Relaxed structures from a DFT study of a Si vacancy near the interface of pseudomorphic Si0.75Ge0.25 on Si(001)

They can include metastable forms and reference structures, such as a clean host or a free molecule. Learned potentials proposed many of the starting structures, and made any amorphous part.

A periodic cell (Ge60Si419, charge -2), relaxed in HSE06:
479
Lattice="12.174 12.174 0 -12.174 12.174 0 0 0 32.9198" pbc="T T T"
Si -0.609 1.85 0.695
Ge -1.83 5.467 0.719
Si 1.831 6.678 0.71
Si -6.703 7.921 0.708
Si 5.47 7.921 0.706
Ge -3.051 9.129 0.717
Ge 9.121 9.13 0.715
Ge 0.632 10.302 0.693
Si -7.9 11.56 0.72
Si 4.271 11.559 0.716
Si -4.256 12.767 0.691
Si 7.915 12.768 0.688
Si -0.607 14.022 0.695
Si -9.134 15.2 0.713
Si 3.039 15.198 0.713
Si -5.493 16.457 0.69
Si 6.68 16.456 0.692
Ge -1.829 17.643 0.716
Si 1.831 18.852 0.71
Ge 0.631 22.477 0.693
Ge 0.014 0.021 2.093
Si -1.205 3.623 2.115
Si 2.408 4.843 2.064
Si -6.065 6.104 2.058
Si -2.419 7.302 2.127
Si 1.234 8.47 2.114
Si -7.311 9.732 2.095
Si 4.858 9.731 2.091
Si -3.698 10.972 2.096
Si 8.47 10.973 2.092
Ge 0.017 12.191 2.095
Si -8.511 13.383 2.085
Si 3.662 13.38 2.086
Ge -4.861 14.612 2.088
Ge 7.31 14.609 2.09
Si -1.203 15.799 2.11
Si 2.407 17.016 2.063
Si -6.067 18.278 2.057
Si -2.422 19.477 2.124
Si 1.233 20.646 2.112
Ge 4.252 5.485 3.446
Si -4.259 6.699 3.445
Ge 4.251 17.659 3.444
Si -4.261 18.874 3.443
Si -3.01 3.014 3.492
Si 0.606 4.266 3.468
Si -0.586 7.882 3.486
Si 3.045 9.123 3.474
Si -5.496 10.34 3.474
Si 6.671 10.341 3.469
Ge -1.861 11.555 3.512
Ge 10.306 11.56 3.506
Si -10.305 12.777 3.474
Si 1.872 12.769 3.479
Si -6.7 13.96 3.471
Si 5.471 13.954 3.473
Si -3.005 15.193 3.486
Si 0.606 16.438 3.467
Si -0.591 20.057 3.482
Si 3.044 21.301 3.472
Si -4.865 8.502 4.807
Si 7.295 8.503 4.8
Si -1.188 9.692 4.846
Si -9.702 10.965 4.832
Si 2.475 10.956 4.84
Si 3.614 19.483 4.847
Si -1.199 21.871 4.836
Ge 1.213 2.425 4.881
Ge -3.638 4.867 4.867
Si 0.012 6.066 4.87
Si 3.614 7.306 4.853
Si -6.079 12.165 4.851
Si 6.088 12.158 4.856
Si -2.449 13.407 4.908
Si 9.716 13.401 4.916
Ge 1.214 14.595 4.88
Ge -7.301 15.788 4.891
Ge 4.872 15.785 4.888
Ge -3.639 17.042 4.865
Si 0.006 18.239 4.864
Si 1.83 6.663 6.243
Ge -6.69 7.87 6.215
Ge 5.484 7.863 6.224
Ge -3.02 9.056 6.23
Ge 0.636 10.341 6.25
Si -7.908 11.607 6.212
Si 4.268 11.588 6.227
Si -4.28 12.801 6.24
Si 1.826 18.84 6.232
Ge -3.037 21.237 6.214
Ge 0.623 22.53 6.23
Si -0.639 1.815 6.285
Si 3.033 3.037 6.302
Si -1.784 5.45 6.267
Si 7.883 12.784 6.251
Si -0.632 13.982 6.287
Si 3.035 15.204 6.301
Si -5.461 16.411 6.281
Si 6.711 16.407 6.279
Si -1.786 17.624 6.266
Si 2.437 4.862 7.648
Si 1.226 8.468 7.62
Ge -7.287 9.774 7.61
Ge 4.883 9.753 7.637
Ge -3.619 10.959 7.632
Si -8.512 13.387 7.636
Si 3.661 13.377 7.639
Si -4.866 14.597 7.639
Si 7.303 14.591 7.639
Si 2.435 17.036 7.636
Si -6.093 18.205 7.649
Si 6.085 18.21 7.637
Si -2.452 19.407 7.634
Si 1.211 20.656 7.588
Si 0.001 0.015 7.653
Si -1.211 3.64 7.657
Si -2.422 7.224 7.656
Ge 8.526 10.937 7.654
Si 0.012 12.182 7.66
Si -1.21 15.808 7.652
Si 0.618 4.25 9.023
Si 4.269 5.416 9.023
Si -4.264 6.633 8.986
Si -5.456 10.345 9.014
Si -1.776 11.548 9.047
Si 10.378 11.561 9.036
Si -10.341 12.793 9.001
Si 1.844 12.776 9.014
Si -6.695 14.023 9.004
Si 5.481 13.997 9.005
Si -3.038 15.185 9.012
Si 9.127 15.188 9.01
Si 0.621 16.422 9.014
Si 4.268 17.599 9.004
Si -4.265 18.801 8.995
Ge -0.615 20.076 9.014
Ge 3.006 21.303 9.009
Ge -0.579 7.867 9.065
Ge 3.023 9.087 9.06
Si 6.705 10.288 9.065
Si 1.261 2.442 10.37
Si -3.683 4.831 10.364
Ge -4.848 8.491 10.388
Si -1.197 9.733 10.442
Si -9.797 10.974 10.379
Si 2.385 10.952 10.401
Ge -6.052 12.188 10.39
Ge 6.115 12.162 10.408
Si -2.43 13.363 10.378
Si 9.733 13.371 10.381
Si 1.26 14.606 10.373
Si -7.303 15.8 10.426
Si 4.871 15.796 10.398
Si -3.687 16.998 10.366
Si 0.032 18.234 10.396
Ge 3.666 19.429 10.42
Si -1.222 21.924 10.422
Si 0.095 6.029 10.473
Ge 3.674 7.206 10.492
Ge 7.279 8.416 10.47
Ge -1.851 5.497 11.746
Ge -1.85 17.669 11.744
Ge -0.583 1.79 11.754
Si 3.028 3.047 11.791
Si -6.668 7.868 11.807
Si 9.138 9.144 11.79
Si -3.029 9.151 11.797
Si 0.637 10.284 11.811
Ge 4.229 11.511 11.805
Ge -7.957 11.573 11.77
Si -4.213 12.795 11.795
Si 7.954 12.786 11.804
Ge -0.573 13.944 11.764
Si 3.052 15.199 11.776
Si -5.469 16.428 11.784
Si 6.692 16.42 11.765
Si 1.814 18.833 11.804
Si 0.607 22.51 11.778
Si 1.9 6.533 11.946
Si 5.496 7.693 11.957
Si -8.535 13.417 13.148
Si -4.874 14.606 13.123
Si 7.32 14.617 13.137
Si -2.471 19.504 13.149
Si 1.247 20.693 13.13
Ge -1.223 3.654 13.186
Si -2.468 7.33 13.154
Si 1.287 8.45 13.166
Ge 4.883 9.622 13.229
Ge -7.287 9.716 13.186
Si -3.644 10.97 13.157
Si 8.528 10.954 13.168
Si 0.024 12.096 13.177
Si 3.614 13.373 13.163
Ge -1.222 15.815 13.189
Si 2.453 17.019 13.157
Si 6.101 18.231 13.166
Si 0.018 24.306 13.174
Si 2.651 4.746 13.389
Si -6.162 18.01 13.407
Si 0.658 4.237 14.507
Si -4.276 6.734 14.535
Ge -0.607 7.927 14.53
Si -1.823 11.555 14.525
Si 10.354 11.555 14.521
Si 1.849 12.669 14.539
Si -10.338 12.774 14.513
Ge 5.474 13.992 14.536
Ge -6.803 14.332 14.54
Si -3.109 15.261 14.535
Si 9.083 15.255 14.545
Si 0.655 16.404 14.528
Si 4.265 17.652 14.531
Si -4.261 18.858 14.517
Ge -0.612 20.112 14.514
Si 3.082 8.9 14.628
Si 6.734 10.332 14.569
Si -5.47 10.453 14.554
Si 3.022 21.291 14.555
Si 4.56 4.643 15.255
Si -6.147 12.332 15.85
Ge 1.228 2.435 15.937
Si -3.667 4.911 15.91
Ge 0.046 6.052 15.939
Si 7.309 8.494 15.915
Si -4.878 8.586 15.889
Si -1.228 9.77 15.924
Si 2.464 10.828 15.906
Si -9.742 10.967 15.891
Si 6.082 12.137 15.929
Ge -2.47 13.411 15.9
Ge 9.711 13.4 15.914
Ge 1.241 14.548 15.917
Si 4.871 15.854 15.924
Si -3.67 17.08 15.923
Ge 0.027 18.233 15.93
Si 3.66 19.478 15.903
Si -1.227 21.944 15.927
Si 3.761 6.993 15.96
Si -5.686 16.585 17.039
Si 3.169 3.297 17.053
Si -7.922 11.643 17.232
Si -0.623 1.838 17.312
Si -1.846 5.481 17.291
Si 1.877 6.716 17.336
Si 5.471 7.92 17.29
Si -6.695 7.959 17.255
Si 9.125 9.13 17.276
Si -3.059 9.163 17.271
Si 0.606 10.358 17.279
Si 4.246 11.547 17.276
Si -4.346 12.835 17.269
Si 7.872 12.772 17.306
Si -0.628 14.009 17.308
Si 3.073 15.229 17.299
Si 6.693 16.466 17.277
Si -1.849 17.643 17.29
Si 1.867 18.885 17.303
Si 0.61 22.55 17.267
Si -8.51 13.564 18.484
Si -4.979 14.752 18.489
Si -0.001 0.017 18.647
Si 2.424 4.866 18.649
Si -6.094 6.126 18.629
Si -2.445 7.329 18.631
Si 1.212 8.544 18.647
Si 4.869 9.745 18.644
Si -7.316 9.801 18.601
Si -3.688 11.002 18.616
Si 8.516 10.953 18.65
Si -0.007 12.182 18.642
Si 3.656 13.387 18.637
Si 7.291 14.627 18.64
Si -6.063 18.282 18.63
Si -2.432 19.486 18.642
Si 1.223 20.723 18.632
Si -1.235 3.666 18.659
Si -1.234 15.839 18.653
Si 2.439 17.051 18.654
Si -10.309 12.87 19.916
Si -6.713 14.059 19.929
Si -3.126 15.256 19.926
Si 0.6 4.281 20.008
Si 4.265 5.503 19.981
Si -4.269 6.721 19.996
Si -0.619 7.933 19.997
Si 3.04 9.149 20.006
Si -9.125 9.175 19.981
Si -5.495 10.376 19.985
Si 6.69 10.355 20.011
Si -1.853 11.586 19.983
Si 10.347 11.573 20.003
Si 1.821 12.796 19.998
Si 5.473 14.009 20.005
Si 9.115 15.227 20.009
Si 0.6 16.449 20.003
Si 4.264 17.676 20.003
Si -4.261 18.888 20.006
Si -0.603 20.102 19.992
Si 1.213 2.453 21.349
Si -9.729 11.027 21.307
Si -6.103 12.227 21.311
Si -2.48 13.433 21.309
Si -7.309 15.852 21.341
Si 3.649 19.513 21.347
Si -3.664 4.888 21.358
Si -0.011 6.107 21.36
Si 3.65 7.315 21.355
Si -4.883 8.549 21.351
Si 7.304 8.534 21.369
Si -1.238 9.762 21.35
Si 2.431 10.974 21.363
Si 6.088 12.186 21.366
Si 9.732 13.399 21.363
Si 1.21 14.623 21.358
Si 4.865 15.843 21.36
Si -3.658 17.058 21.35
Si 0 18.279 21.359
Si -1.217 21.924 21.36
Si -0.609 1.837 22.714
Si 3.041 3.066 22.706
Si -1.835 5.495 22.719
Si 1.82 6.715 22.716
Si -6.702 7.935 22.715
Si 5.472 7.926 22.721
Si -3.057 9.149 22.717
Si 9.131 9.144 22.725
Si 0.594 10.366 22.712
Si -7.913 11.603 22.692
Si 4.257 11.582 22.723
Si -4.28 12.806 22.694
Si 7.911 12.792 22.728
Si -0.641 14.021 22.689
Si 3.036 15.235 22.718
Si -5.485 16.449 22.711
Si 6.69 16.449 22.723
Si -1.83 17.662 22.712
Si 1.827 18.894 22.713
Si 0.623 22.561 22.689
Si -0.002 0.014 24.076
Si -1.221 3.665 24.076
Si 2.429 4.885 24.074
Si -6.094 6.105 24.078
Si 6.083 6.098 24.078
Si -2.446 7.32 24.078
Si 1.207 8.54 24.075
Si -7.31 9.771 24.061
Si 4.866 9.752 24.081
Si -3.667 10.982 24.066
Si 8.522 10.967 24.089
Si -0.022 12.197 24.062
Si -8.527 13.414 24.069
Si 3.646 13.409 24.08
Si -4.876 14.624 24.071
Si 7.302 14.621 24.083
Si -1.223 15.839 24.074
Si 2.431 17.064 24.076
Si -2.437 19.487 24.078
Si 1.22 20.729 24.061
Si -3.044 3.052 25.442
Si 0.605 4.274 25.438
Si 4.256 5.489 25.437
Si -4.267 6.707 25.441
Si -0.617 7.926 25.439
Si 3.035 9.145 25.437
Si -9.13 9.152 25.429
Si -5.487 10.365 25.432
Si 6.691 10.356 25.444
Si -1.838 11.581 25.433
Si 10.35 11.577 25.445
Si -10.349 12.799 25.435
Si 1.81 12.8 25.429
Si -6.7 14.012 25.434
Si 5.474 14.01 25.441
Si -3.049 15.226 25.435
Si 0.605 16.448 25.435
Si 4.257 17.665 25.439
Si -4.263 18.876 25.439
Si -0.606 20.105 25.429
Si 1.215 2.448 26.801
Si -3.658 4.876 26.802
Si -0.006 6.098 26.801
Si 3.646 7.315 26.795
Si -4.875 8.536 26.796
Si 7.303 8.527 26.801
Si -1.226 9.753 26.797
Si -9.741 10.972 26.797
Si 2.425 10.973 26.793
Si -6.094 12.186 26.799
Si 6.081 12.182 26.803
Si -2.44 13.403 26.803
Si 9.739 13.402 26.807
Si 1.213 14.623 26.8
Si -7.308 15.835 26.798
Si 4.866 15.837 26.8
Si -3.657 17.048 26.8
Si -0.002 18.276 26.795
Si 3.649 19.495 26.792
Si -1.218 21.922 26.802
Si -0.607 1.836 28.168
Si 3.044 3.051 28.163
Si -1.831 5.481 28.163
Si 1.824 6.705 28.16
Si -6.698 7.919 28.155
Si 5.475 7.915 28.156
Si -3.049 9.14 28.161
Si 9.129 9.137 28.164
Si 0.605 10.357 28.158
Si -7.917 11.574 28.165
Si 4.252 11.574 28.161
Si -4.268 12.789 28.162
Si 7.908 12.788 28.164
Si -0.61 14.011 28.164
Si 3.043 15.226 28.162
Si -5.484 16.437 28.163
Si 6.691 16.438 28.165
Si -1.829 17.656 28.158
Si 1.827 18.881 28.157
Si 0.611 22.53 28.16
Si 0.005 0.006 29.524
Si -1.219 3.659 29.534
Si 2.435 4.878 29.522
Si 6.076 6.088 29.521
Si -2.444 7.307 29.519
Si 1.217 8.531 29.521
Si -7.304 9.741 29.517
Si 4.868 9.74 29.514
Si -3.656 10.965 29.526
Si 8.52 10.963 29.527
Si 0.002 12.181 29.522
Si -8.523 13.4 29.529
Si 3.65 13.4 29.528
Si -4.877 14.61 29.529
Si 7.297 14.61 29.529
Si -1.219 15.834 29.531
Si 2.436 17.054 29.521
Si 6.077 18.264 29.521
Si -2.442 19.478 29.52
Si 1.221 20.704 29.523
Si 0.616 4.266 30.889
Si 4.255 5.48 30.895
Si -4.273 6.697 30.88
Si -0.612 7.908 30.873
Si -9.12 9.126 30.886
Si 3.052 9.126 30.884
Si -5.484 10.35 30.886
Si 6.689 10.35 30.882
Si -1.823 11.574 30.882
Si 10.352 11.574 30.882
Si -10.345 12.784 30.893
Si 1.827 12.784 30.89
Si -6.7 14.001 30.901
Si 5.473 14.001 30.899
Si -3.049 15.214 30.888
Si 9.124 15.214 30.89
Si 0.617 16.44 30.887
Si 4.256 17.655 30.895
Si -4.273 18.87 30.878
Si -0.61 20.082 30.873
Si -3.681 4.865 32.237
Si 0.019 6.097 32.245
Si -4.899 8.514 32.241
Si 7.273 8.514 32.238
Si -1.221 9.734 32.218
Si -9.697 10.959 32.241
Si 2.475 10.959 32.238
Si -3.68 17.039 32.235
Si 0.02 18.271 32.243
Si -1.221 21.908 32.218
Si 1.22 2.437 32.254
Si 3.649 7.304 32.264
Si -6.086 12.17 32.259
Si 6.086 12.169 32.257
Si -2.43 13.391 32.258
Si 9.743 13.391 32.259
Si 1.22 14.61 32.253
Si -7.318 15.827 32.263
Si 4.856 15.826 32.263
Si 3.65 19.478 32.266
